Relaxed structures: Pmc21 ScAlN2(110) [wurtzite (10-10)] on P-421m AgYTe2(100)

3 cells of ScAlN2(110) on 3 of AgYTe2(100), with [1-11] along [01-1]; the film is strained by +2.5% and −3.8% in the plane and +1.0% along its normal. The learned potential PET-MAD placed the film on the substrate, for up to three pairs of terminations. DFT then relaxed up to 6 Å on each side of the interface, with the rest of the substrate held and the rest of the film rigid, and the same atoms of each slab alone.

The interface (21 Ag, 42 Al, 84 N, 42 Sc, 42 Te and 21 Y atoms), relaxed in r2SCAN+rVV10:
252
Lattice="4.6337 7.1244 0 -9.2674 7.1244 0 0 0 60.48" pbc="T T F"
Te -1.112 2.335 7.915
Te -5.745 9.46 7.915
Te -1.112 9.46 7.915
Y -3.44 3.375 9.507
Y 1.193 3.375 9.507
Y -3.44 10.5 9.507
Ag -0.832 0.658 10.035
Ag -5.466 7.782 10.035
Ag -0.832 7.782 10.035
Te -5.755 5.102 10.849
Te -1.122 5.102 10.849
Te -5.755 12.227 10.849
Te -7.971 8.648 11.808
Te -3.337 8.648 11.808
Te 1.296 8.648 11.808
Ag -4.678 3.663 13.166
Ag -0.044 3.663 13.166
Y -5.608 7.074 13.165
Y -0.974 7.074 13.165
Y 3.659 7.074 13.165
Ag -4.678 10.788 13.166
Te -3.31 5.682 14.593
Te 1.324 5.682 14.593
Te -3.31 12.807 14.593
Te -1.324 2.12 15.271
Te -5.958 9.245 15.271
Te -1.324 9.245 15.271
Ag 0 0 16.713
Y -3.696 3.562 16.713
Y 0.937 3.562 16.713
Ag -4.634 7.124 16.713
Ag 0 7.124 16.713
Y -3.696 10.687 16.713
Te -5.958 5.004 18.155
Te -1.324 5.004 18.155
Te -5.958 12.129 18.155
Te -7.944 8.566 18.833
Te -3.31 8.566 18.833
Te 1.324 8.566 18.833
Ag -4.634 3.562 20.275
Ag 0 3.562 20.275
Y -5.571 7.124 20.275
Y -0.937 7.124 20.275
Y 3.696 7.124 20.275
Ag -4.634 10.687 20.275
Te -3.31 5.682 21.717
Te 1.324 5.682 21.717
Te -3.31 12.807 21.717
Te -1.324 2.12 22.395
Te -5.958 9.245 22.395
Te -1.324 9.245 22.395
Ag 0 0 23.837
Y -3.696 3.562 23.837
Y 0.937 3.562 23.837
Ag -4.634 7.124 23.837
Ag 0 7.124 23.837
Y -3.696 10.687 23.837
Te -5.958 5.004 25.279
Te -1.324 5.004 25.279
Te -5.958 12.129 25.279
Te -7.944 8.566 25.958
Te -3.31 8.566 25.958
Te 1.324 8.566 25.958
Ag -0.041 3.521 27.18
Ag -4.596 10.645 27.199
Ag -0.007 10.646 27.396
Y 3.679 6.991 27.473
Y -0.776 7.061 27.489
Y -5.744 7.191 27.48
Te -3.385 5.824 28.6
Te 1.468 5.344 28.681
Te -3.199 12.444 28.791
Te -0.998 2.187 29.446
Te -1.003 9.19 29.755
Ag 1.338 7.702 30.08
Ag -8.233 7.536 30.385
Y -3.232 3.773 30.546
Te -5.955 9.091 30.457
Te -0.973 5.446 31.689
Y -3.67 11.146 31.712
Te 3.515 6.307 31.826
Te -5.441 5.439 32.038
Y 0.815 3.074 32.131
Ag -2.723 8.288 32.191
Sc -6.059 8.446 33.755
N -0.331 2.196 33.913
Sc 1.433 6.502 33.9
N -6.91 10.318 33.9
N -3.629 11.465 33.952
Al -0.065 0.34 34.092
N -5.346 5.507 34.124
Sc 0.056 10.589 34.054
Al -1.477 5.189 34.296
N 0.811 8.42 34.251
Al -3.174 9.644 34.273
N -1.992 6.932 34.386
N -7.595 7.302 34.695
N 0.274 5.056 34.934
Al -7.071 5.498 34.898
Sc -5.475 11.545 34.882
Al 0.829 3.248 35.033
Sc -2.1 2.088 35.054
N -2.834 4.112 35.128
N 3.206 6.575 35.116
Sc -3.801 6.651 35.089
N -1.507 9.81 35.062
Al -0.821 8.073 35.162
N -4.566 8.704 35.176
Sc -7.631 7.871 36.783
N -2.242 12.409 36.828
N 0.925 2.778 36.857
Sc 0.078 5.652 36.924
N -5.081 11.096 36.93
Al -2.987 4.5 37.03
Al 3.144 6.9 37.003
N -0.637 7.637 37.01
Al -4.625 9.24 36.992
Sc -1.543 10.399 36.985
N -1.929 1.613 37.056
N -3.503 6.309 37.099
N -4.457 13.986 37.826
Al -0.685 2.701 37.909
N -1.321 4.466 37.85
Al -2.293 7.472 37.93
N -2.978 9.223 37.857
Al -3.866 12.213 37.869
N -4.36 3.562 38.024
Sc 2.439 3.797 37.968
N 1.843 5.89 38.026
Sc -5.301 6.201 37.998
N -5.944 8.271 38.023
Sc 0.915 8.63 37.999
Sc 0.113 0.278 39.823
N -0.565 2.307 39.788
Sc -1.431 5.028 39.823
N -2.109 7.057 39.788
Sc -2.976 9.777 39.823
N -3.654 11.806 39.788
Al -4.48 3.933 39.906
Al 1.699 6.308 39.906
Al -6.024 8.682 39.906
N -4.959 5.765 39.972
N 1.219 8.14 39.972
N -6.504 10.515 39.972
Al -2.186 2.144 40.826
N -2.845 3.888 40.776
N 3.333 6.263 40.776
Al -3.73 6.894 40.826
N -4.389 8.638 40.776
Al -5.275 11.644 40.826
Sc 0.971 3.266 40.914
N 0.346 5.356 40.934
Sc -6.751 5.64 40.914
N -7.377 7.731 40.934
Sc -0.573 8.015 40.914
N -1.199 10.106 40.934
N -2.046 1.738 42.713
Sc -2.912 4.458 42.747
N -3.59 6.487 42.713
Sc 3.266 6.833 42.747
Sc -4.457 9.208 42.747
N -5.135 11.237 42.713
Al 0.218 5.738 42.83
Al -7.505 8.113 42.83
Al -1.327 10.488 42.83
N 1.282 2.821 42.896
N -6.441 5.196 42.896
N -0.262 7.571 42.896
N 1.852 5.694 43.7
N -5.871 8.069 43.7
N 0.308 10.444 43.7
Sc -0.51 2.696 43.838
Al 2.512 3.95 43.75
Al -5.211 6.325 43.75
Sc -2.054 7.446 43.838
Al 0.967 8.7 43.75
Sc -3.599 12.195 43.838
N -1.135 4.787 43.858
N -8.858 7.161 43.858
N -2.68 9.536 43.858
N -5.072 5.918 45.637
N 1.107 8.293 45.637
N -6.616 10.668 45.637
Sc -4.393 3.889 45.671
Sc 1.785 6.264 45.671
Sc -5.938 8.639 45.671
N -0.199 2.252 45.82
Al -1.264 5.169 45.754
N -1.743 7.002 45.82
Al -8.986 7.544 45.754
Al -2.808 9.919 45.754
N -3.288 11.751 45.82
N 0.371 5.125 46.625
N -7.352 7.499 46.625
N -1.173 9.874 46.625
Al 1.03 3.381 46.675
Al -6.692 5.755 46.675
Al -0.514 8.13 46.675
Sc -1.991 2.127 46.762
N -2.616 4.217 46.782
N 3.562 6.592 46.782
Sc -3.535 6.877 46.762
N -4.161 8.967 46.782
Sc -5.08 11.626 46.762
N 1.187 2.967 48.542
N -6.536 5.341 48.542
N -0.358 7.716 48.542
Sc 0.32 5.683 48.599
Sc -7.403 8.058 48.599
Sc -1.225 10.433 48.599
Al -2.731 4.585 48.679
Al 3.447 6.96 48.679
Al -4.276 9.335 48.679
N -1.68 1.671 48.759
N -3.224 6.421 48.759
N -4.769 11.171 48.759
Al -0.426 2.825 49.548
Al -1.971 7.574 49.548
Al -3.515 12.324 49.548
N -1.1 4.555 49.552
N -8.823 6.93 49.552
N -2.644 9.305 49.552
N -4.061 3.617 49.683
N 2.118 5.992 49.683
Sc -5.032 6.28 49.66
N -5.605 8.366 49.683
Sc 1.147 8.655 49.66
Sc -6.576 11.03 49.66
N -0.216 2.427 51.451
N -1.761 7.177 51.451
N -3.306 11.926 51.451
Al -4.181 3.97 51.639
Sc -1.154 5.097 51.571
Al 1.998 6.345 51.639
Sc -8.877 7.472 51.571
Al -5.725 8.72 51.639
Sc -2.699 9.847 51.571
N -4.689 5.806 51.685
N 1.49 8.181 51.685
N -6.233 10.556 51.685
Al -1.935 2.347 52.107
Al -3.479 7.097 52.107
Al -5.024 11.847 52.107
N -2.552 3.953 52.504
N 0.68 5.3 52.457
N 3.626 6.328 52.504
N -7.043 7.674 52.457
N -4.096 8.703 52.504
N -0.864 10.049 52.457
Sc 1.236 3.4 52.637
Sc -6.487 5.775 52.637
Sc -0.309 8.15 52.637

The strained slab of Pmc21 ScAlN2(110) [wurtzite (10-10)] alone (42 Al, 84 N and 42 Sc atoms), relaxed in r2SCAN+rVV10:
168
Lattice="4.6337 7.1244 0 -9.2674 7.1244 0 0 0 32" pbc="T T F"
Sc -4.689 3.871 6.645
Sc 1.489 6.246 6.645
Sc -6.234 8.62 6.645
N -0.514 2.129 6.838
N -5.345 5.704 6.801
N -2.059 6.879 6.838
N 0.833 8.079 6.801
N -6.89 10.454 6.801
N -3.604 11.629 6.838
Al -0.064 0.446 7.181
Al -1.608 5.195 7.181
Al -3.153 9.945 7.181
N 0.131 5.036 7.617
N -7.591 7.411 7.617
N -1.413 9.786 7.617
Sc -2.314 2.034 7.726
Al 0.728 3.245 7.654
Al -6.995 5.619 7.654
Sc -3.859 6.784 7.726
Al -0.816 7.994 7.654
Sc -5.404 11.534 7.726
N -2.962 4.103 7.822
N 3.216 6.478 7.822
N -4.506 8.853 7.822
N 0.882 2.867 9.598
Sc 0.061 5.621 9.629
N -0.663 7.617 9.598
Sc -7.662 7.995 9.629
Sc -1.484 10.37 9.629
N -2.207 12.366 9.598
Al -3.053 4.522 9.734
Al 3.125 6.897 9.734
Al -4.598 9.272 9.734
N -1.976 1.594 9.752
N -3.52 6.343 9.752
N -5.065 11.093 9.752
N -1.385 4.487 10.546
N -2.93 9.237 10.546
N -4.475 13.986 10.546
Al -0.742 2.719 10.605
Al -2.287 7.469 10.605
Al -3.831 12.218 10.605
N -4.37 3.544 10.738
Sc 2.422 3.834 10.696
N 1.809 5.918 10.738
Sc -5.301 6.209 10.696
N -5.914 8.293 10.738
Sc 0.877 8.584 10.696
Sc 0.097 0.285 12.534
N -0.581 2.314 12.499
Sc -1.448 5.035 12.534
N -2.126 7.064 12.499
Sc -2.993 9.784 12.534
N -3.671 11.813 12.499
Al -4.496 3.94 12.617
Al 1.682 6.315 12.617
Al -6.041 8.689 12.617
N -4.976 5.772 12.683
N 1.202 8.147 12.683
N -6.521 10.522 12.683
Al -2.202 2.151 13.537
N -2.862 3.895 13.487
N 3.317 6.27 13.487
Al -3.747 6.901 13.537
N -4.406 8.645 13.487
Al -5.292 11.651 13.537
Sc 0.955 3.273 13.625
N 0.329 5.363 13.645
Sc -6.768 5.647 13.625
N -7.394 7.738 13.645
Sc -0.59 8.022 13.625
N -1.216 10.113 13.645
N -2.063 1.745 15.424
N -3.607 6.494 15.424
N -5.152 11.244 15.424
Sc -2.929 4.465 15.458
Al 0.201 5.745 15.541
Sc 3.249 6.84 15.458
Al -7.522 8.12 15.541
Sc -4.474 9.215 15.458
Al -1.344 10.495 15.541
N 1.266 2.828 15.607
N -6.457 5.203 15.607
N -0.279 7.578 15.607
N 1.835 5.701 16.411
N -5.887 8.076 16.411
N 0.291 10.45 16.411
Sc -0.526 2.703 16.549
Al 2.495 3.957 16.461
Al -5.228 6.332 16.461
Sc -2.071 7.453 16.549
Al 0.95 8.707 16.461
Sc -3.616 12.203 16.549
N -1.152 4.794 16.569
N -8.875 7.168 16.569
N -2.697 9.543 16.569
N -5.088 5.925 18.348
N 1.09 8.3 18.348
N -6.633 10.675 18.348
Sc -4.41 3.896 18.382
Sc 1.768 6.271 18.382
Sc -5.955 8.646 18.382
Al 0.264 0.426 18.465
N -0.216 2.259 18.531
Al -1.28 5.176 18.465
N -1.76 7.009 18.531
Al -2.825 9.926 18.465
N -3.305 11.758 18.531
N 0.354 5.132 19.336
N -7.368 7.506 19.336
N -1.19 9.881 19.336
Al 1.014 3.388 19.386
Al -6.709 5.762 19.386
Al -0.531 8.137 19.386
Sc -2.007 2.134 19.473
N -2.633 4.224 19.493
N 3.545 6.599 19.493
Sc -3.552 6.884 19.473
N -4.178 8.974 19.493
Sc -5.097 11.633 19.473
N 1.17 2.974 21.253
N -6.553 5.348 21.253
Sc 0.303 5.69 21.31
N -0.375 7.723 21.253
Sc -7.42 8.065 21.31
Sc -1.242 10.44 21.31
Al -2.748 4.592 21.39
Al 3.43 6.967 21.39
Al -4.292 9.341 21.39
N -1.697 1.678 21.47
N -3.241 6.428 21.47
N -4.786 11.178 21.47
Al -0.443 2.832 22.259
N -1.117 4.562 22.263
N -8.84 6.937 22.263
Al -1.988 7.581 22.259
N -2.661 9.312 22.263
Al -3.532 12.331 22.259
N -4.077 3.624 22.394
N 2.101 5.999 22.394
Sc -5.048 6.287 22.371
N -5.622 8.373 22.394
Sc 1.13 8.662 22.371
Sc -6.593 11.037 22.371
N -0.233 2.434 24.162
N -1.778 7.184 24.162
N -3.322 11.933 24.162
Al -4.198 3.977 24.35
Sc -1.171 5.104 24.282
Al 1.981 6.352 24.35
Sc -8.894 7.479 24.282
Al -5.742 8.726 24.35
Sc -2.715 9.854 24.282
N -4.705 5.813 24.395
N 1.473 8.188 24.395
N -6.25 10.563 24.395
Al -1.952 2.354 24.818
Al -3.496 7.104 24.818
Al -5.041 11.854 24.818
N -2.569 3.96 25.215
N 0.663 5.306 25.168
N 3.61 6.335 25.215
N -7.059 7.681 25.168
N -4.113 8.71 25.215
N -0.881 10.056 25.168
Sc 1.219 3.407 25.348
Sc -6.504 5.782 25.348
Sc -0.326 8.157 25.348
